Relaxed structures from a DFT study of randomly placed Al atoms on W sites in W (Im-3m); 6.0 per 100 lattice sites

They can include metastable forms, forms that only their symmetry keeps from distorting, and reference structures, such as a clean host or a free molecule. Many lattices were held, and may come from another functional. Learned potentials proposed many of the starting structures, and made any amorphous part.

A periodic cell (12 Al and 188 W atoms), relaxed in PBEsol with the lattice free:
200
Lattice="-3.1393 -6.2786 -12.5573 3.1393 -12.5554 6.2777 -14.1214 -1.5686 4.7071" pbc="T T T"
W -4.713 -7.89 -10.987
W -6.288 -9.408 -9.409
W -3.123 -9.414 -9.399
W -6.263 -6.293 -9.402
W -3.138 -6.282 -9.427
W -4.707 -10.981 -7.882
W -10.983 -7.847 -7.858
W -1.562 -14.114 -7.822
W -7.856 -11.019 -7.848
W -1.568 -10.987 -7.846
W -14.123 -7.884 -7.845
W -7.846 -7.861 -7.846
W -4.71 -7.834 -7.847
W -1.571 -7.848 -7.844
W -4.705 -4.671 -7.844
W 0 -18.825 -6.276
W -6.281 -15.697 -6.279
W -3.127 -15.689 -6.33
W -12.556 -12.587 -6.279
W -3.138 -12.557 -6.28
W -9.433 -12.539 -6.267
W -6.267 -12.541 -6.259
W -15.704 -9.397 -6.268
W -12.539 -9.417 -6.263
W -9.412 -9.415 -6.269
W -6.282 -9.413 -6.28
W -3.14 -9.42 -6.268
W -12.569 -6.289 -6.295
W -9.398 -6.292 -6.276
W -6.273 -6.279 -6.271
W -3.137 -6.275 -6.289
W -7.809 -17.272 -4.7
Al -4.704 -17.268 -4.717
W -1.603 -17.28 -4.709
W -4.708 -14.165 -4.704
W -14.118 -14.126 -4.717
W -10.987 -14.12 -4.709
W -7.847 -14.128 -4.746
W -1.568 -14.13 -4.67
W -14.115 -10.989 -4.747
W -10.979 -10.978 -4.714
W -7.845 -10.983 -4.71
W -4.705 -10.999 -4.718
W -1.575 -10.988 -4.719
W -4.71 -7.851 -4.707
W -1.562 -7.853 -4.712
W -14.126 -7.845 -4.705
W -10.985 -7.821 -4.724
W -7.848 -7.845 -4.72
W -7.874 -4.704 -4.723
W -4.714 -4.714 -4.711
W -1.555 -4.713 -4.678
W 0.018 -15.711 -3.155
W -3.146 -12.543 -3.153
W -3.156 -6.288 -3.158
W -3.153 -3.11 -3.153
W -6.296 -18.852 -3.123
W -9.419 -18.831 -3.147
W -12.55 -15.691 -3.144
W -9.416 -15.702 -3.142
W -6.291 -15.687 -3.127
W -3.132 -15.693 -3.144
W -12.554 -12.554 -3.144
W -9.413 -12.568 -3.139
W -6.276 -12.557 -3.135
W 0.022 -12.532 -3.133
W -12.558 -9.413 -3.133
W -9.419 -9.428 -3.104
W -6.274 -9.412 -3.141
W -3.133 -9.41 -3.131
W 0.002 -9.407 -3.128
W -15.693 -6.282 -3.135
W -12.572 -6.291 -3.128
W -9.405 -6.287 -3.079
W -6.277 -6.273 -3.14
W -6.271 -3.135 -3.131
W -14.121 -17.269 -1.57
W -10.988 -17.28 -1.569
W -4.709 -17.27 -1.609
W -14.122 -14.129 -1.575
W -10.982 -14.137 -1.571
W -7.832 -14.132 -1.584
W -4.672 -14.127 -1.568
Al -1.564 -14.123 -1.57
W -14.127 -10.985 -1.581
W -10.997 -11.012 -1.591
W -7.83 -11.006 -1.584
W -4.707 -10.985 -1.569
W -1.586 -10.98 -1.59
W -14.128 -7.842 -1.572
W -11.014 -7.849 -1.604
W -7.808 -7.845 -1.599
W -4.694 -7.848 -1.554
W -1.561 -7.815 -1.573
W -14.122 -4.709 -1.572
W -10.999 -4.696 -1.609
W -7.824 -4.689 -1.582
W -4.669 -4.707 -1.571
Al -1.564 -4.703 -1.567
W -1.574 -1.611 -1.571
W -7.849 -17.265 -1.536
W -12.57 -18.827 -0.011
W -12.555 -15.697 -0.007
W -9.427 -15.673 -0.015
W -6.267 -15.682 -0.012
W -3.143 -15.706 0.012
W 0.02 -15.68 0.015
W -12.556 -12.559 -0.005
W -6.273 -12.559 -0.001
W -9.416 -12.519 0.007
W -3.127 -12.528 0.018
Al 0.018 -12.527 0.02
W -0.009 -9.459 0.035
W -12.515 -9.417 0.004
Al -9.408 -9.42 -0.004
W -6.307 -9.419 -0.003
W -3.148 -9.41 0
W -12.515 -6.263 -0.004
Al -9.418 -6.269 0.001
W -6.317 -6.272 -0.005
W -3.178 -6.303 -0.004
W 0.032 -6.325 -0.008
W -9.417 -3.172 -0.001
W -6.283 -3.137 0.001
W -3.164 -3.113 0
W 0.062 -3.112 -0.002
W -14.118 -7.86 1.546
W -14.108 -4.7 1.542
W -10.948 -17.257 1.571
Al -7.84 -17.267 1.579
W -7.846 -14.161 1.559
W -10.98 -14.124 1.565
W -4.711 -14.118 1.573
W -1.587 -14.138 1.553
W 1.582 -14.135 1.582
W -10.993 -11.008 1.575
W -7.831 -11.013 1.58
W -4.71 -10.983 1.565
W -1.59 -10.978 1.572
W -11.01 -7.85 1.6
W -7.81 -7.848 1.598
W -4.696 -7.846 1.6
W -1.575 -7.794 1.561
W -10.991 -4.696 1.603
W -7.819 -4.694 1.578
W -4.665 -4.701 1.568
Al -1.558 -4.712 1.561
W -7.849 -1.573 1.565
W -4.712 -1.541 1.57
W -12.572 -15.71 3.118
W -9.43 -15.681 3.15
W -6.258 -15.677 3.15
W -6.272 -12.554 3.135
W -3.142 -12.556 3.142
W -12.537 -12.535 3.125
W -0.002 -12.512 3.104
W -12.549 -9.41 3.139
W -9.423 -9.417 3.094
W -6.29 -9.429 3.122
W -3.097 -9.428 3.122
Al -0.007 -9.411 3.141
W -12.603 -6.293 3.124
W -9.414 -6.279 3.082
W -6.292 -6.268 3.126
W -3.14 -6.272 3.141
W -12.569 -3.123 3.121
W -9.4 -3.121 3.129
W -6.273 -3.143 3.14
W -9.406 -12.554 3.172
W 0.015 -6.331 3.15
W -11.028 -14.133 4.695
W -7.833 -14.131 4.692
W -4.698 -14.109 4.71
W -1.566 -14.128 4.704
W -10.995 -10.956 4.693
W -7.835 -10.972 4.696
W -4.707 -10.955 4.707
W 1.581 -11.013 4.725
Al -4.712 -7.852 4.701
W -10.965 -7.809 4.712
W -7.811 -7.846 4.718
W -1.622 -7.839 4.725
Al -10.995 -4.721 4.699
W -7.882 -4.707 4.709
W -1.576 -11 4.758
W -9.413 -15.656 6.272
Al -9.425 -12.551 6.276
W -6.311 -12.569 6.272
W -3.154 -12.572 6.268
W 0.022 -12.568 6.253
W -12.495 -12.539 6.283
W -9.417 -9.455 6.256
W -12.538 -9.398 6.26
W -6.295 -9.43 6.286
W -12.607 -6.285 6.288
W -10.996 -14.139 7.86
W -7.834 -14.129 7.855
W -11.026 -10.975 7.862
W -7.829 -10.967 7.859
W -9.413 -12.554 9.387

A periodic cell (12 Al and 188 W atoms), relaxed in PBEsol with the lattice free:
200
Lattice="0.006 -6.2733 -12.5607 -12.5548 -6.2724 3.1457 -6.2793 12.554 -6.2811" pbc="T T T"
W -7.876 4.709 -17.267
W -15.645 0 -15.686
W -6.284 0.006 -15.696
W -3.135 0.001 -15.697
W -12.556 3.084 -15.691
W -9.4 3.124 -15.7
W -6.266 3.138 -15.704
W -6.274 6.278 -15.715
W -10.982 4.715 -14.166
W -17.279 -1.562 -14.127
W -14.138 -1.584 -14.108
W -10.967 -1.581 -14.114
W -7.841 -1.556 -14.134
W -4.699 -1.607 -14.139
W -17.262 1.577 -14.148
W -14.136 1.586 -14.108
W -10.969 1.583 -14.107
W -7.841 1.573 -14.135
W -4.705 1.558 -14.131
W -7.843 4.716 -14.128
W -4.703 4.704 -14.126
W -3.147 -6.275 -12.552
W -15.684 -3.135 -12.559
W -12.542 -3.136 -12.557
W -9.418 -3.131 -12.557
W -3.127 -3.123 -12.553
W -15.696 0 -12.555
W -12.555 0.005 -12.588
W -9.41 0 -12.558
W -6.272 -0.002 -12.557
W -3.132 0.005 -12.56
W -15.692 3.142 -12.557
W -12.554 3.148 -12.559
W -9.415 3.141 -12.553
W -6.279 3.138 -12.563
W -9.416 6.28 -12.556
W -6.288 6.264 -12.583
W -12.55 -6.266 -12.544
W -6.294 -3.152 -12.539
W -10.974 -7.885 -11.02
W -7.821 -7.856 -10.974
Al -4.711 -7.867 -10.995
W -14.118 -7.834 -10.986
W -14.12 -4.701 -10.988
W -10.984 -4.718 -10.985
W -7.852 -4.697 -10.973
W -4.678 -4.709 -11.002
W -1.556 -4.709 -10.988
W -14.124 -1.562 -10.977
W -10.985 -1.569 -10.983
W -7.841 -1.564 -10.994
W -4.701 -1.561 -10.985
W -1.565 -1.576 -10.995
W -17.269 1.573 -10.963
W -14.123 1.574 -10.984
W -10.983 1.574 -10.978
W -7.843 1.572 -10.997
W -4.707 1.583 -10.987
W -14.121 4.717 -10.994
W -10.983 4.711 -11.005
W -7.851 4.708 -10.985
W -4.712 4.752 -10.955
W -7.794 7.838 -11.01
W -12.555 -9.406 -9.407
W -9.401 -9.394 -9.404
W -12.549 -6.277 -9.414
W -9.417 -6.275 -9.426
W -6.294 -6.271 -9.432
W -3.124 -6.264 -9.405
W -15.694 -3.134 -9.418
W -12.55 -3.136 -9.418
W -9.408 -3.135 -9.42
W -6.27 -3.133 -9.408
W -3.135 -3.136 -9.41
W -15.681 -0.005 -9.431
W -12.551 0.008 -9.423
W -9.416 0.011 -9.407
W -6.276 -0.002 -9.414
W -3.14 -0.004 -9.421
W -12.545 3.146 -9.422
W -6.291 3.124 -9.435
W -15.677 3.164 -9.431
W -9.415 3.158 -9.414
W -12.564 6.287 -9.382
W -9.426 6.32 -9.418
W -6.308 6.288 -9.421
W -6.321 9.476 -9.405
W -10.984 -7.838 -7.856
W -4.701 -4.705 -7.857
W -1.57 -4.704 -7.857
W -7.84 -1.567 -7.854
W -1.562 -1.562 -7.861
W -7.852 1.576 -7.857
W -17.257 4.678 -7.851
W -14.136 4.702 -7.869
W -10.961 4.699 -7.866
W -10.979 7.854 -7.86
W -7.845 -7.842 -7.847
W -14.123 -4.709 -7.845
W -10.979 -4.699 -7.846
W -7.839 -4.71 -7.841
W -14.119 -1.564 -7.842
W -10.985 -1.559 -7.843
W -4.701 -1.561 -7.849
Al -17.271 1.591 -7.833
W -14.158 1.575 -7.84
W -10.998 1.572 -7.844
W -4.703 1.605 -7.836
W -7.805 4.715 -7.845
Al -4.711 4.717 -7.849
W -7.828 7.836 -7.836
W -12.552 -9.409 -6.276
W -12.55 -6.266 -6.26
W -9.409 -6.275 -6.277
W -6.267 -6.267 -6.272
W -15.674 -3.15 -6.288
W -12.547 -3.123 -6.281
W -9.416 -3.135 -6.284
W -6.279 -3.131 -6.276
W -3.144 -3.132 -6.254
W -15.66 0.01 -6.272
W -12.543 0.022 -6.281
W -6.269 -0.001 -6.273
W -3.138 0.006 -6.285
W -9.425 3.146 -6.273
W -6.293 3.125 -6.268
W -3.125 3.129 -6.264
W -15.69 3.163 -6.257
W -12.56 3.184 -6.281
W -15.664 6.268 -6.297
Al -12.558 6.287 -6.271
W -9.466 6.278 -6.281
W -6.308 6.293 -6.26
W -9.409 9.402 -6.326
W -6.278 9.414 -6.279
W -6.284 12.532 -6.3
W -9.407 0.008 -6.245
W -10.981 -7.837 -4.706
W -14.116 -4.696 -4.703
W -10.985 -4.708 -4.704
W -7.846 -4.704 -4.704
W -4.709 -4.713 -4.728
W -14.165 -1.559 -4.699
W -11.014 -1.581 -4.697
W -7.83 -1.572 -4.726
W -1.566 -1.558 -4.744
W -4.716 -1.547 -4.719
W -17.253 1.549 -4.74
W -14.118 1.572 -4.701
W -10.994 1.578 -4.718
W -7.832 1.591 -4.73
W -4.709 1.574 -4.666
W -1.586 1.583 -4.72
W -17.255 4.722 -4.693
W -14.149 4.679 -4.708
W -10.952 4.691 -4.706
W -7.838 4.715 -4.707
W -4.69 4.709 -4.743
W -7.846 7.845 -4.709
W -4.712 7.849 -4.719
W -14.189 7.864 -4.708
W -10.968 7.911 -4.702
W -12.557 -9.395 -3.15
W -9.383 -3.12 -3.159
W -12.536 0.03 -3.153
W -12.559 -6.269 -3.096
W -9.422 -6.261 -3.142
W -12.556 -3.144 -3.148
W -6.228 -3.135 -3.144
Al -3.124 -3.124 -3.14
W -15.682 0.024 -3.115
Al -9.399 0.013 -3.142
W -6.325 -0.012 -3.127
W -3.111 -0.044 -3.149
W -15.701 3.143 -3.138
W -9.424 3.11 -3.14
W -3.137 3.14 -3.148
W -12.56 3.186 -3.136
W -6.285 3.156 -3.144
Al -12.559 6.286 -3.143
W -9.455 6.261 -3.139
W -10.97 -4.657 -1.552
W -7.854 -4.699 -1.585
W -14.082 -1.562 -1.563
Al -10.979 -1.576 -1.552
W -7.876 -1.594 -1.551
W -14.13 1.562 -1.567
W -11.004 1.557 -1.552
W -7.817 1.604 -1.581
Al -4.703 1.556 -1.583
W -1.563 -1.553 -1.538
W -4.704 -1.531 -1.544
W -1.6 1.587 -1.55
Al -12.557 -6.265 -0.002
W -12.581 -3.166 -0.007
W -6.288 -3.17 -0.019
W -9.391 -3.137 0.01
W -9.361 0.017 -0.011
Al -6.294 -0.005 0
Al -10.966 -4.71 1.58

A periodic cell (12 Al and 188 W atoms), relaxed in PBEsol with the lattice free:
200
Lattice="0.0027 12.5564 6.2776 -0.001 6.28 -12.5588 -15.6911 -0.0023 -0.0023" pbc="T T T"
W -14.113 7.842 -11
W -10.979 7.845 -10.989
W -7.847 7.847 -10.996
W -1.581 7.824 -11.004
W -4.716 7.887 -10.992
W -15.69 6.313 -9.418
W -12.551 6.279 -9.418
W -9.418 6.267 -9.419
W -6.275 6.274 -9.387
W -3.135 6.275 -9.424
W -12.587 9.416 -9.418
W -9.43 9.411 -9.42
W -6.291 9.403 -9.404
W -3.112 9.393 -9.418
Al -0.015 9.417 -9.424
W -15.672 12.543 -9.411
W -9.416 12.55 -9.413
W -6.291 12.571 -9.399
W -14.138 4.718 -7.864
W -10.975 4.727 -7.858
W -7.857 4.698 -7.865
W -4.692 4.691 -7.859
W -10.984 7.854 -7.851
W -7.859 7.857 -7.86
W -4.699 7.861 -7.859
W -14.118 10.981 -7.85
W -10.981 10.984 -7.851
W -7.834 10.991 -7.854
W -4.673 10.996 -7.878
W -14.13 14.117 -7.88
W -10.973 14.105 -7.864
W -7.845 14.125 -7.856
W -4.718 14.128 -7.859
W -1.566 4.719 -7.845
W -14.11 7.831 -7.844
W -1.586 7.86 -7.826
Al -1.584 10.998 -7.834
W -1.59 14.114 -7.842
W -15.656 3.136 -6.275
Al -12.555 3.146 -6.276
W -9.455 3.138 -6.278
W -3.128 3.142 -6.284
W -6.285 3.172 -6.285
W -12.545 6.25 -6.271
W -9.384 6.279 -6.278
Al -6.261 6.281 -6.269
W -3.172 6.277 -6.295
W -0.011 6.282 -6.276
W -15.664 9.429 -6.291
W -12.54 9.42 -6.281
W -9.413 9.42 -6.286
W -6.277 9.383 -6.283
W -3.147 9.41 -6.273
Al -15.675 12.548 -6.283
W -6.28 12.543 -6.279
W -12.593 12.59 -6.295
W -3.143 12.564 -6.273
W -15.63 15.686 -6.3
Al -12.56 15.69 -6.278
W -9.457 15.695 -6.281
W -6.29 15.688 -6.281
W -3.145 15.716 -6.293
W -12.556 18.814 -6.283
W -6.274 18.818 -6.275
W -3.138 18.832 -6.279
W -9.432 12.556 -6.249
W -14.139 4.728 -4.701
W -10.97 4.725 -4.694
W -7.857 4.692 -4.701
W -4.692 4.695 -4.654
W -1.566 4.713 -4.712
W -14.12 7.848 -4.718
W -10.991 7.845 -4.714
W -1.562 7.845 -4.707
W -7.865 7.853 -4.697
W -4.694 7.865 -4.661
W -14.112 10.977 -4.695
W -10.994 10.969 -4.727
W -7.823 10.977 -4.734
W -4.712 10.995 -4.727
W -1.594 10.994 -4.724
W -14.154 14.132 -4.687
W -10.982 14.121 -4.711
W -7.811 14.138 -4.726
W -4.666 14.13 -4.709
Al -1.561 14.138 -4.708
W -1.572 17.232 -4.707
W -14.136 17.283 -4.7
W -10.973 17.278 -4.705
W -7.842 17.269 -4.713
W -4.71 17.279 -4.717
W -12.549 3.138 -3.172
W -6.292 3.12 -3.157
W -3.12 3.119 -3.159
W -6.309 6.278 -3.206
W -3.102 6.28 -3.177
W -6.288 9.437 -3.157
W -3.12 9.437 -3.156
W -15.66 12.538 -3.154
W -9.417 3.143 -3.139
W 0.001 3.144 -3.123
W -15.683 6.278 -3.139
W -12.55 6.279 -3.102
W -9.419 6.286 -3.136
W -15.687 9.411 -3.146
W -12.556 9.421 -3.144
W -9.421 9.444 -3.144
Al -9.404 12.549 -3.145
W -12.503 12.557 -3.146
W -6.307 12.566 -3.143
W -3.157 12.553 -3.126
W -15.682 15.72 -3.13
W -12.545 15.698 -3.145
W -9.416 15.658 -3.142
W -6.282 15.698 -3.142
W -3.151 15.71 -3.131
W -14.124 1.568 -1.565
W -10.989 1.566 -1.561
W -7.852 1.567 -1.572
W -4.708 1.599 -1.576
W -1.565 1.567 -1.572
W -14.149 4.693 -1.583
W -10.956 4.694 -1.58
W -7.795 4.708 -1.569
Al -4.708 4.708 -1.579
W -1.616 4.707 -1.572
W -7.795 7.842 -1.564
Al -4.716 7.849 -1.574
W -1.609 7.849 -1.57
W -14.146 7.868 -1.593
W -10.948 7.856 -1.588
W -14.126 10.997 -1.571
W -11.003 10.973 -1.556
W -7.827 10.968 -1.556
W -4.7 10.956 -1.579
W -1.563 10.989 -1.572
W -14.133 14.114 -1.579
W -10.98 14.123 -1.565
W -7.822 14.138 -1.558
W -4.702 14.113 -1.574
W -1.569 14.132 -1.607
W -9.417 0.001 -0.001
W -0.007 0 0.001
W -15.682 3.138 0.034
W -9.42 3.14 -0.003
W -6.306 3.101 0.005
W -3.103 3.103 -0.002
W -12.551 3.165 -0.008
W -15.647 6.27 0.002
Al -12.552 6.279 -0.008
W -9.456 6.274 -0.002
W -6.327 6.292 0.01
W -3.085 6.295 0.005
W -15.685 9.413 -0.007
W -12.549 9.394 0.006
W -9.412 9.412 -0.004
W -6.291 9.44 0.011
W -3.118 9.442 0.01
W -12.554 12.581 -0.006
W -9.414 12.552 -0.036
W -6.271 12.573 -0.002
W -3.133 12.567 0.002
W 0.002 12.551 -0.006
W -4.705 7.804 1.528
W -14.141 4.707 1.568
W -10.958 4.696 1.581
W -7.8 4.709 1.572
Al -4.705 4.708 1.571
W -1.635 4.728 1.574
W -7.841 7.843 1.562
W -1.57 7.843 1.564
W -14.14 7.851 1.574
W -10.968 7.864 1.575
W -14.12 10.981 1.56
W -10.982 10.99 1.562
W -7.848 10.984 1.571
W -4.708 10.977 1.564
W -1.565 10.985 1.571
W -14.136 14.11 1.587
W -10.968 14.114 1.591
W -7.836 14.118 1.564
W -4.703 14.118 1.559
W -1.572 14.126 1.554
W -12.544 6.271 3.097
W -3.126 6.302 3.149
W -9.413 9.417 3.135
W -6.272 9.417 3.14
W -3.134 9.414 3.135
W -0.002 9.415 3.128
W -3.134 12.549 3.141
W -15.687 12.556 3.137
W -12.55 12.553 3.133
W -9.415 12.559 3.129
W -6.278 12.552 3.134
W -12.554 9.412 3.167
W -14.137 11.003 4.687
W -10.966 10.995 4.688
W -7.833 10.983 4.71
W -4.702 10.991 4.703
W -1.573 10.984 4.711
